Relaxed structures: P42/nmc Nb4O5(100) on P4mm BaTiO3(110)

2 cells of Nb4O5(100) on 3 of BaTiO3(110), with [010] along [1-11]; the film is strained by +4.5% and +2.2% in the plane and −2.7% along its normal. The learned potential PET-MAD placed the film on the substrate, for up to three pairs of terminations. DFT then relaxed up to 6 Å on each side of the interface, with the rest of the substrate held and the rest of the film rigid, and the same atoms of each slab alone.

The interface (21 Ba, 32 Nb, 103 O and 21 Ti atoms), relaxed in r2SCAN+rVV10:
177
Lattice="4.0379 5.6231 0 -8.0758 5.6231 0 0 0 46.08" pbc="T T F"
O -6.103 7.019 6.98
O -2.065 7.019 6.98
O 1.973 7.019 6.98
Ba -4.04 5.618 8.001
Ba -0.002 5.618 8.001
Ba -4.04 11.241 8.001
Ti -1.979 2.592 8.244
O -4.111 2.929 8.163
O -0.074 2.929 8.163
Ti -6.017 8.215 8.244
Ti -1.979 8.215 8.244
O -4.111 8.552 8.163
O -6.12 4.353 9.487
O -2.082 4.353 9.487
O 1.956 4.353 9.487
O -2.053 1.456 9.65
O -6.091 7.079 9.65
O -2.053 7.079 9.65
Ba 0.016 2.79 11
Ti -5.972 5.542 10.956
Ti -1.935 5.542 10.956
Ti 2.103 5.542 10.956
O -4.129 5.612 10.954
O -0.091 5.612 10.954
O 3.947 5.612 10.954
Ba -4.022 8.413 11
Ba 0.016 8.413 11
O -2.063 4.217 12.382
O 1.974 4.217 12.382
O -6.101 7.029 12.382
O -2.063 7.029 12.382
O 1.974 7.029 12.382
O -2.063 9.841 12.382
Ti -1.951 2.812 13.788
O -0.085 2.812 13.788
Ba -8.063 5.623 13.788
Ba -4.025 5.623 13.788
Ba 0.013 5.623 13.788
Ti -5.989 8.435 13.788
O -4.123 8.435 13.788
Ti -1.951 8.435 13.788
O -0.085 8.435 13.788
O -2.063 4.217 15.194
O 1.974 4.217 15.194
O -6.101 7.029 15.194
O -2.063 7.029 15.194
O 1.974 7.029 15.194
O -2.063 9.841 15.194
Ba -4.025 2.812 16.6
Ba 0.013 2.812 16.6
Ti -5.989 5.623 16.6
O -4.123 5.623 16.6
Ti -1.951 5.623 16.6
O -0.085 5.623 16.6
Ti 2.087 5.623 16.6
O 3.953 5.623 16.6
Ba -4.025 8.435 16.6
O -2.063 4.217 18.005
O 1.974 4.217 18.005
O -6.101 7.029 18.005
O -2.063 7.029 18.005
O 1.974 7.029 18.005
O -2.063 9.841 18.005
Ti -1.951 2.812 19.411
O -0.085 2.812 19.411
Ba -8.063 5.623 19.411
Ba -4.025 5.623 19.411
Ba 0.013 5.623 19.411
Ti -5.989 8.435 19.411
O -4.123 8.435 19.411
Ti -1.951 8.435 19.411
O -0.085 8.435 19.411
O -2.043 4.219 20.866
O 2.005 4.217 20.868
O -6.097 7.036 20.896
O -2.049 7.03 20.854
O 1.998 7.017 20.852
O -2.065 9.844 20.869
Ba 0.043 2.813 22.186
Ti -6.077 5.587 22.242
Ti -1.997 5.638 22.167
Ti 2.072 5.634 22.162
Ba -0.027 8.451 22.184
O -4.094 5.615 22.254
O -0.044 5.62 22.261
O 3.99 5.638 22.288
Ba -4.048 8.426 22.256
O 1.967 7.012 23.628
O -2.025 4.276 23.716
O -2.07 7.098 23.711
O -2.138 9.831 23.695
O 2.07 4.192 23.786
O -6.057 7.021 23.867
Ti -1.924 2.752 24.848
O -0.065 2.769 24.9
Ba -3.962 5.622 24.892
Ba -0.028 5.744 24.934
O -4.049 2.831 24.999
Ti 1.904 2.877 25.085
Ti -1.832 8.46 25.104
Ba -4.048 11.202 25.264
O -4.327 8.424 25.666
O -5.858 4.395 26.346
O -1.962 1.621 26.401
O 1.456 4.27 26.504
O -2.256 7.208 26.548
O -6.245 7.185 27.114
Nb -3.953 7.537 27.581
Nb -5.354 5.327 27.933
Nb -1.409 2.52 27.995
Nb 0.266 4.491 27.977
O -0.673 5.992 29.043
O -4.757 8.817 28.967
Nb 1.491 2.096 29.114
Nb -2.549 5.009 29.115
O -6.986 5.641 29.12
O -2.973 2.877 29.169
O -2.838 7.122 29.425
O -0.602 1.692 29.707
O 1.209 4.154 29.74
O -4.655 4.54 29.689
Nb -0.962 8.047 29.717
Nb 3.073 5.219 29.757
O -1.914 4.46 30.929
O -5.848 7.228 30.934
Nb -3.776 8.307 30.932
Nb -2.22 2.09 31.018
Nb -6.256 4.898 31.006
Nb 0.257 5.526 30.999
Nb 3.073 5.18 32.342
O -2.958 7.016 32.331
Nb -0.992 8.01 32.321
O -0.681 1.749 32.379
O 1.086 4.213 32.375
O -4.725 4.558 32.372
O -2.995 2.799 32.835
O -7.033 5.611 32.835
O -0.706 5.99 32.837
O -4.744 8.802 32.837
Nb 1.351 2.166 32.871
Nb -2.687 4.977 32.871
Nb -1.449 2.433 34.218
Nb 0.182 4.689 34.219
Nb -5.487 5.245 34.218
O 2.147 5.833 34.219
Nb -3.856 7.5 34.219
O -1.891 8.645 34.219
Nb 1.347 2.171 35.521
Nb -2.691 4.983 35.521
O -2.955 2.8 35.632
O -6.993 5.611 35.632
O -0.691 5.954 35.631
O -4.728 8.766 35.631
O -0.662 1.736 36.035
O 1.114 4.197 36.042
O -4.7 4.548 36.035
O -2.924 7.008 36.042
Nb 3.101 5.176 36.09
Nb -0.937 7.988 36.09
O -1.669 4.279 37.38
O -5.706 7.091 37.38
Nb -2.154 2.083 37.508
Nb -6.192 4.895 37.508
Nb 0.272 5.459 37.511
Nb -3.766 8.271 37.511
Nb 3.102 5.182 38.672
Nb -0.936 7.993 38.672
O -0.618 1.826 38.783
Nb 1.358 2.177 38.843
O 1.062 4.155 38.809
O -4.656 4.637 38.783
Nb -2.68 4.988 38.843
O -2.976 6.967 38.809
O -2.997 2.959 39.174
O -7.035 5.771 39.174
O -0.85 5.943 39.172
O -4.888 8.754 39.172

The strained slab of P42/nmc Nb4O5(100) alone (32 Nb and 40 O atoms), relaxed in r2SCAN+rVV10:
72
Lattice="4.0379 5.6231 0 -8.0758 5.6231 0 0 0 25.92" pbc="T T F"
O -4.696 6.332 6.593
O 1.855 6.081 7.643
Nb -5.475 5.316 8.035
Nb -1.307 2.369 8.073
Nb -3.995 7.372 8.054
Nb 0.378 4.924 8.238
O -0.896 5.985 9.228
O -4.842 8.82 9.23
Nb 1.244 2.147 9.255
O -3.017 2.76 9.285
Nb -2.702 4.857 9.299
O -7.114 5.596 9.282
O -4.784 4.545 9.83
O -3.05 6.99 9.828
O -0.746 1.781 9.935
O 1.081 4.175 9.924
Nb 3 5.234 9.88
Nb -1.136 8.059 9.852
O -1.957 4.407 11.106
O -6.001 7.201 11.123
Nb -2.377 2.103 11.202
Nb -6.382 4.933 11.165
Nb 0.116 5.518 11.203
Nb -3.949 8.327 11.155
O -4.864 4.584 12.549
Nb 2.936 5.225 12.535
O -3.096 7.044 12.546
Nb -1.145 8.045 12.509
O -0.828 1.771 12.56
O 0.961 4.236 12.562
O -3.141 2.825 13.019
O -7.179 5.636 13.019
O -0.852 6.015 13.02
O -4.89 8.827 13.02
Nb 1.205 2.191 13.054
Nb -2.833 5.003 13.054
Nb -1.595 2.459 14.402
Nb 0.036 4.714 14.402
Nb -5.633 5.27 14.402
O 2.001 5.859 14.402
Nb -4.002 7.526 14.402
O -2.037 8.67 14.402
Nb 1.2 2.196 15.704
Nb -2.837 5.008 15.704
O -3.101 2.825 15.815
O -7.139 5.637 15.815
O -0.836 5.979 15.814
O -4.874 8.791 15.814
O -0.808 1.761 16.219
O 0.968 4.222 16.225
O -4.846 4.573 16.219
O -3.07 7.034 16.225
Nb 2.955 5.202 16.274
Nb -1.083 8.013 16.274
O -1.815 4.305 17.564
O -5.852 7.116 17.564
Nb -2.3 2.108 17.691
Nb -6.338 4.92 17.691
Nb 0.126 5.485 17.695
Nb -3.912 8.296 17.695
Nb 2.956 5.207 18.856
Nb -1.082 8.019 18.856
O -0.764 1.851 18.966
Nb 1.212 2.202 19.026
O 0.916 4.18 18.992
O -4.802 4.663 18.966
Nb -2.826 5.014 19.026
O -3.122 6.992 18.992
O -3.143 2.985 19.357
O -7.181 5.796 19.357
O -0.996 5.968 19.356
O -5.034 8.78 19.356

The interface (21 Ba, 32 Nb, 103 O and 21 Ti atoms), relaxed in r2SCAN+rVV10:
177
Lattice="4.0379 5.6231 0 -8.0758 5.6231 0 0 0 46.08" pbc="T T F"
O -6.103 7.019 6.603
O -2.065 7.019 6.603
O 1.973 7.019 6.603
Ba -4.04 5.618 7.624
Ba -0.002 5.618 7.624
Ba -4.04 11.241 7.624
O -4.111 2.929 7.786
O -0.074 2.929 7.786
O -4.111 8.552 7.786
Ti -1.979 2.592 7.867
Ti -6.017 8.215 7.867
Ti -1.979 8.215 7.867
O -6.12 4.353 9.11
O -2.082 4.353 9.11
O 1.956 4.353 9.11
O -2.053 1.456 9.274
O -6.091 7.079 9.274
O -2.053 7.079 9.274
Ba 0.016 2.79 10.623
Ti -5.972 5.542 10.58
Ti -1.935 5.542 10.58
Ti 2.103 5.542 10.58
O -4.129 5.612 10.578
O -0.091 5.612 10.578
O 3.947 5.612 10.578
Ba -4.022 8.413 10.623
Ba 0.016 8.413 10.623
O -2.063 4.217 12.005
O 1.974 4.217 12.005
O -6.101 7.029 12.005
O -2.063 7.029 12.005
O 1.974 7.029 12.005
O -2.063 9.841 12.005
Ti -1.951 2.812 13.411
O -0.085 2.812 13.411
Ba -8.063 5.623 13.411
Ba -4.025 5.623 13.411
Ba 0.013 5.623 13.411
Ti -5.989 8.435 13.411
O -4.123 8.435 13.411
Ti -1.951 8.435 13.411
O -0.085 8.435 13.411
O -2.063 4.217 14.817
O 1.974 4.217 14.817
O -6.101 7.029 14.817
O -2.063 7.029 14.817
O 1.974 7.029 14.817
O -2.063 9.841 14.817
Ba -4.025 2.812 16.223
Ba 0.013 2.812 16.223
Ti -5.989 5.623 16.223
O -4.123 5.623 16.223
Ti -1.951 5.623 16.223
O -0.085 5.623 16.223
Ti 2.087 5.623 16.223
O 3.953 5.623 16.223
Ba -4.025 8.435 16.223
O -2.063 4.217 17.629
O 1.974 4.217 17.629
O -6.101 7.029 17.629
O -2.063 7.029 17.629
O 1.974 7.029 17.629
O -2.063 9.841 17.629
Ti -1.951 2.812 19.034
O -0.085 2.812 19.034
Ba -8.063 5.623 19.034
Ba -4.025 5.623 19.034
Ba 0.013 5.623 19.034
Ti -5.989 8.435 19.034
O -4.123 8.435 19.034
Ti -1.951 8.435 19.034
O -0.085 8.435 19.034
O -2.053 4.21 20.485
O 1.978 4.241 20.475
O -6.09 7.029 20.526
O -2.052 7.007 20.458
O 1.981 7.046 20.518
O -2.062 9.832 20.524
Ba -4.024 2.806 21.826
Ba 0.007 2.802 21.827
Ti -1.964 5.616 21.782
Ti 2.056 5.65 21.822
Ba -4.044 8.433 21.805
Ti -6.003 5.612 21.862
O -4.121 5.593 21.915
O -0.076 5.624 21.909
O 3.948 5.642 21.921
O 1.987 4.163 23.228
O -2.128 7.034 23.203
O -2.037 4.257 23.347
O -6.089 6.968 23.434
O -2.137 9.89 23.426
O 1.951 6.91 23.483
Ti 2.065 2.904 24.49
Ti -1.982 8.307 24.46
O -0.16 8.395 24.52
Ti -1.953 2.906 24.579
O -0.037 2.773 24.656
Ba 4 5.633 24.747
O -4.141 8.41 24.698
Ba -4.036 5.589 24.852
Ba -0.002 5.58 24.883
O 2.029 4.262 25.936
O -2.003 7.012 25.907
O -2.353 3.707 26.133
O -1.355 9.178 27.527
O -3.723 5.917 27.565
O 2.674 6.353 27.558
O 0.379 3.178 27.702
Nb 2.359 4.125 27.787
Nb -1.675 7.014 27.759
O 0.248 7.339 27.924
Nb -3.418 3.935 27.954
O -5.467 7.832 28.024
O -3.788 10.165 27.963
Nb 0.586 1.179 28.143
O -1.348 5.181 28.126
Nb -0.639 3.705 29.332
O 1.435 4.849 29.32
Nb -4.647 6.443 29.302
Nb 1.799 7.083 29.276
O -2.653 7.635 29.299
Nb -2.227 9.882 29.289
Nb 0.581 1.133 30.699
Nb -3.445 3.935 30.705
O 0.271 7.369 30.729
O -5.492 7.775 30.74
O -3.759 10.188 30.736
O -1.471 4.975 30.771
O 0.323 3.185 31.156
O -3.713 5.98 31.17
O 2.591 6.366 31.165
O -1.436 9.16 31.161
Nb 2.324 4.165 31.275
Nb -1.729 6.983 31.282
O -2.513 3.307 32.571
Nb -0.548 4.451 32.571
O -6.551 6.118 32.571
Nb 1.083 6.706 32.571
Nb -4.586 7.262 32.571
Nb -2.955 9.518 32.571
Nb 2.315 4.164 33.918
Nb -1.723 6.976 33.918
O 0.343 3.149 33.954
O -3.695 5.961 33.954
O 2.631 6.34 33.954
O -1.407 9.152 33.954
O -1.454 4.937 34.412
O 0.31 7.382 34.41
O -5.492 7.748 34.412
O -3.728 10.193 34.41
Nb 0.604 1.13 34.462
Nb -3.434 3.941 34.462
Nb -0.595 3.634 35.771
Nb -4.633 6.445 35.771
Nb 1.852 7.035 35.77
Nb -2.186 9.847 35.77
O 1.558 4.688 35.891
O -2.48 7.5 35.891
Nb 0.593 1.132 37.036
Nb -3.445 3.943 37.036
O 0.244 7.423 37.145
O -3.794 10.234 37.145
O -1.525 4.973 37.167
O -5.563 7.785 37.167
O 0.352 3.175 37.703
O -3.686 5.987 37.703
O 2.603 6.328 37.688
O -1.435 9.14 37.688
Nb 2.212 4.244 37.803
Nb -1.826 7.056 37.803
Nb -0.707 4.366 38.855
Nb 1.093 6.894 38.858
Nb -4.745 7.177 38.855
Nb -2.945 9.706 38.858
O -1.961 2.919 39.488
O -5.999 5.731 39.488

The strained slab of P42/nmc Nb4O5(100) alone (32 Nb and 40 O atoms), relaxed in r2SCAN+rVV10:
72
Lattice="4.0379 5.6231 0 -8.0758 5.6231 0 0 0 25.6" pbc="T T F"
O 0.46 3.255 6.894
O -3.578 6.067 6.894
O 2.575 6.187 6.894
O -1.463 8.999 6.894
O -1.491 5.012 7.29
O 0.227 7.384 7.301
O -5.529 7.823 7.29
O -3.811 10.196 7.301
Nb 0.543 1.171 7.372
Nb -3.495 3.982 7.372
Nb 2.272 4.195 7.352
Nb -1.766 7.006 7.352
Nb -0.663 3.708 8.537
Nb -4.701 6.52 8.537
Nb 1.752 7.084 8.543
Nb -2.285 9.896 8.543
O 1.135 4.979 8.71
O -2.903 7.79 8.71
Nb 0.539 1.176 9.962
Nb -3.499 3.988 9.962
O -1.472 4.967 10.009
O 0.279 7.397 10.015
O -5.51 7.778 10.009
O -3.759 10.209 10.015
O 0.296 3.199 10.415
O -3.742 6.011 10.415
O 2.57 6.37 10.414
O -1.468 9.182 10.414
Nb 2.316 4.169 10.466
Nb -1.722 6.981 10.466
O -2.532 3.324 11.817
Nb -0.567 4.468 11.817
O -6.57 6.135 11.817
Nb 1.064 6.723 11.817
Nb -4.605 7.279 11.817
Nb -2.974 9.535 11.817
O 0.323 3.166 13.2
Nb 2.295 4.181 13.164
O -3.715 5.978 13.2
O 2.612 6.357 13.2
Nb -1.742 6.993 13.164
O -1.426 9.168 13.2
Nb 0.585 1.146 13.708
Nb -3.453 3.958 13.708
O -1.474 4.954 13.658
O 0.291 7.399 13.656
O -5.511 7.765 13.658
O -3.747 10.21 13.656
Nb -0.614 3.651 15.017
Nb -4.652 6.462 15.017
Nb 1.833 7.052 15.015
Nb -2.205 9.864 15.015
O 1.538 4.705 15.137
O -2.5 7.517 15.137
Nb 0.573 1.149 16.282
Nb -3.465 3.96 16.282
O -1.544 4.99 16.413
O 0.225 7.439 16.391
O -5.582 7.802 16.413
O -3.813 10.251 16.391
O 0.333 3.192 16.948
O -3.705 6.004 16.948
O 2.583 6.345 16.934
O -1.455 9.157 16.934
Nb 2.192 4.261 17.049
Nb -1.845 7.073 17.049
Nb -0.726 4.383 18.101
Nb 1.074 6.911 18.103
Nb -4.764 7.194 18.101
Nb -2.964 9.723 18.103
O -1.98 2.936 18.734
O -6.018 5.748 18.734

The interface (21 Ba, 32 Nb, 103 O and 21 Ti atoms), relaxed in r2SCAN+rVV10:
177
Lattice="4.0379 5.6231 0 -8.0758 5.6231 0 0 0 46.08" pbc="T T F"
O -6.103 7.019 6.622
O -2.065 7.019 6.622
O 1.973 7.019 6.622
Ba -4.04 5.618 7.643
Ba -0.002 5.618 7.643
Ba -4.04 11.241 7.643
O -4.111 2.929 7.805
O -0.074 2.929 7.805
O -4.111 8.552 7.805
Ti -1.979 2.592 7.886
Ti -6.017 8.215 7.886
Ti -1.979 8.215 7.886
O -6.12 4.353 9.129
O -2.082 4.353 9.129
O 1.956 4.353 9.129
O -2.053 1.456 9.293
O -6.091 7.079 9.293
O -2.053 7.079 9.293
Ba 0.016 2.79 10.642
Ti -5.972 5.542 10.599
Ti -1.935 5.542 10.599
Ti 2.103 5.542 10.599
O -4.129 5.612 10.597
O -0.091 5.612 10.597
O 3.947 5.612 10.597
Ba -4.022 8.413 10.642
Ba 0.016 8.413 10.642
O -2.063 4.217 12.025
O 1.974 4.217 12.025
O -6.101 7.029 12.025
O -2.063 7.029 12.025
O 1.974 7.029 12.025
O -2.063 9.841 12.025
Ti -1.951 2.812 13.43
O -0.085 2.812 13.43
Ba -8.063 5.623 13.43
Ba -4.025 5.623 13.43
Ba 0.013 5.623 13.43
Ti -5.989 8.435 13.43
O -4.123 8.435 13.43
Ti -1.951 8.435 13.43
O -0.085 8.435 13.43
O -2.063 4.217 14.836
O 1.974 4.217 14.836
O -6.101 7.029 14.836
O -2.063 7.029 14.836
O 1.974 7.029 14.836
O -2.063 9.841 14.836
Ba -4.025 2.812 16.242
Ba 0.013 2.812 16.242
Ti -5.989 5.623 16.242
O -4.123 5.623 16.242
Ti -1.951 5.623 16.242
O -0.085 5.623 16.242
Ti 2.087 5.623 16.242
O 3.953 5.623 16.242
Ba -4.025 8.435 16.242
O -2.063 4.217 17.648
O 1.974 4.217 17.648
O -6.101 7.029 17.648
O -2.063 7.029 17.648
O 1.974 7.029 17.648
O -2.063 9.841 17.648
Ti -1.951 2.812 19.054
O -0.085 2.812 19.054
Ba -8.063 5.623 19.054
Ba -4.025 5.623 19.054
Ba 0.013 5.623 19.054
Ti -5.989 8.435 19.054
O -4.123 8.435 19.054
Ti -1.951 8.435 19.054
O -0.085 8.435 19.054
O -2.026 4.205 20.505
O -6.112 7.048 20.484
O -2.022 7.025 20.471
O 1.977 7.024 20.54
O -2.059 9.836 20.479
O 1.986 4.215 20.55
Ti -6.04 5.568 21.813
O -4.065 5.641 21.818
Ti -1.956 5.666 21.817
Ba -4.023 8.444 21.819
Ba -4.05 2.831 21.887
Ba -0.015 2.818 21.87
O -0.036 5.611 21.896
Ti 1.975 5.646 21.851
O 3.961 5.622 21.942
O -1.994 7.102 23.237
O -6.037 4.333 23.292
O -6.075 7.066 23.32
O -2.029 4.207 23.409
O 1.893 7.032 23.417
O 1.913 4.267 23.548
Ba -3.991 5.759 24.44
Ti -2.039 2.807 24.637
Ti -6.008 8.349 24.589
Ba -3.995 11.114 24.561
O -4.104 8.485 24.66
O -0.091 2.633 24.762
Ti -2.05 8.306 24.785
O -4.029 2.92 25.017
Ba -0.049 5.588 25.067
O -2.03 7.017 25.873
O -2.068 4.114 26.348
O -6.093 7.401 26.3
O -1.945 1.379 26.359
O -2.051 9.726 26.434
Nb -0.023 1.995 26.935
Nb -4.001 4.026 26.952
O -4.054 5.93 27.008
O 0.533 3.857 27.061
Nb -5.247 6.898 28.121
Nb -1.127 4.079 28.228
Nb 1.334 7.019 28.224
Nb -2.813 9.81 28.232
O -0.42 6.034 28.257
O -4.515 8.764 28.281
Nb 0.017 1.32 29.597
Nb -3.998 4.032 29.602
O -3.718 6.318 29.587
O 0.325 3.526 29.694
O 2.107 5.907 29.679
O -1.964 8.705 29.65
O -6.026 7.336 30.048
O -2.005 4.543 30.109
Nb -1.672 6.669 30.129
O 0.316 7.685 30.096
O -3.719 10.525 30.063
Nb 2.373 3.872 30.154
O -0.901 1.973 31.425
O -4.943 4.781 31.403
Nb -4.483 6.946 31.445
Nb -0.448 4.165 31.491
Nb 1.165 6.422 31.494
Nb -2.881 9.232 31.482
Nb 2.361 3.887 32.812
O -1.992 4.519 32.846
Nb -1.677 6.699 32.812
O -6.03 7.33 32.846
O 0.295 7.715 32.845
O -3.742 10.526 32.845
Nb 0.023 1.306 33.347
O 0.331 3.484 33.312
Nb -4.015 4.118 33.347
O 2.08 5.917 33.313
O -3.707 6.296 33.312
O -1.958 8.728 33.313
Nb -1.204 3.852 34.685
O -0.753 6.06 34.691
Nb -5.242 6.664 34.685
Nb 1.205 7.211 34.684
O -4.791 8.871 34.691
Nb -2.833 10.022 34.684
Nb -0.026 1.338 36.031
Nb -4.064 4.149 36.031
O 2.105 5.919 36.045
O -1.933 8.731 36.045
O 0.336 3.465 36.053
O -3.702 6.277 36.053
O -1.998 4.521 36.538
O -6.036 7.333 36.538
O 0.3 7.717 36.532
O -3.738 10.529 36.532
Nb 2.348 3.899 36.557
Nb -1.69 6.71 36.557
O -1.16 2.111 37.93
Nb -0.591 4.094 37.929
O -5.198 4.923 37.93
Nb 1.182 6.553 37.926
Nb -4.629 6.905 37.929
Nb -2.856 9.364 37.926
Nb 2.608 3.748 39.177
Nb -1.43 6.56 39.177
O -1.623 4.687 39.483
O 0.277 7.339 39.479
O -5.66 7.498 39.483
O -3.761 10.15 39.479

The strained slab of P42/nmc Nb4O5(100) alone (32 Nb and 40 O atoms), relaxed in r2SCAN+rVV10:
72
Lattice="4.0379 5.6231 0 -8.0758 5.6231 0 0 0 25.92" pbc="T T F"
O 0.009 3.441 6.624
O -4.029 6.253 6.623
O 2.059 6.232 6.676
O -1.978 9.043 6.678
Nb -0.307 1.552 6.826
Nb -4.344 4.363 6.827
Nb -1.085 3.937 8.134
Nb -5.123 6.748 8.134
Nb 1.154 7.104 8.136
Nb -2.886 9.914 8.136
O -0.522 5.949 8.169
O -4.56 8.761 8.168
Nb 0.021 1.356 9.426
Nb -4.017 4.168 9.427
O 0.339 3.54 9.524
O 2.074 5.961 9.522
O -3.699 6.351 9.524
O -1.964 8.772 9.521
Nb 2.391 3.908 10.01
O -1.987 4.588 10
Nb -1.646 6.72 10.01
O -6.025 7.399 9.999
O 0.265 7.753 10.01
O -3.773 10.564 10.01
O -0.953 2.02 11.341
O -4.991 4.832 11.341
Nb -0.469 4.195 11.363
Nb 1.175 6.483 11.365
Nb -4.507 7.006 11.363
Nb -2.862 9.295 11.365
Nb 2.351 3.939 12.705
O -2.003 4.57 12.739
Nb -1.687 6.75 12.705
O -6.04 7.382 12.739
O 0.285 7.766 12.738
O -3.753 10.578 12.738
Nb 0.012 1.358 13.24
O 0.321 3.536 13.205
Nb -4.025 4.169 13.24
O 2.07 5.968 13.206
O -3.717 6.347 13.205
O -1.968 8.78 13.206
Nb -1.214 3.904 14.578
O -0.764 6.111 14.584
Nb -5.252 6.715 14.578
Nb 1.195 7.262 14.577
O -4.801 8.923 14.584
Nb -2.843 10.074 14.577
Nb -0.036 1.389 15.924
O 0.326 3.517 15.946
Nb -4.074 4.201 15.924
O 2.095 5.97 15.938
O -3.712 6.328 15.946
O -1.943 8.782 15.938
O -2.008 4.573 16.431
O -6.046 7.384 16.431
O 0.29 7.768 16.425
O -3.748 10.58 16.425
Nb 2.338 3.95 16.45
Nb -1.7 6.762 16.45
O -1.17 2.162 17.823
Nb -0.601 4.145 17.822
O -5.208 4.974 17.823
Nb 1.172 6.604 17.819
Nb -4.639 6.957 17.822
Nb -2.866 9.416 17.819
Nb 2.598 3.8 19.07
Nb -1.44 6.611 19.07
O -1.633 4.738 19.376
O 0.267 7.39 19.372
O -5.671 7.55 19.376
O -3.771 10.202 19.372
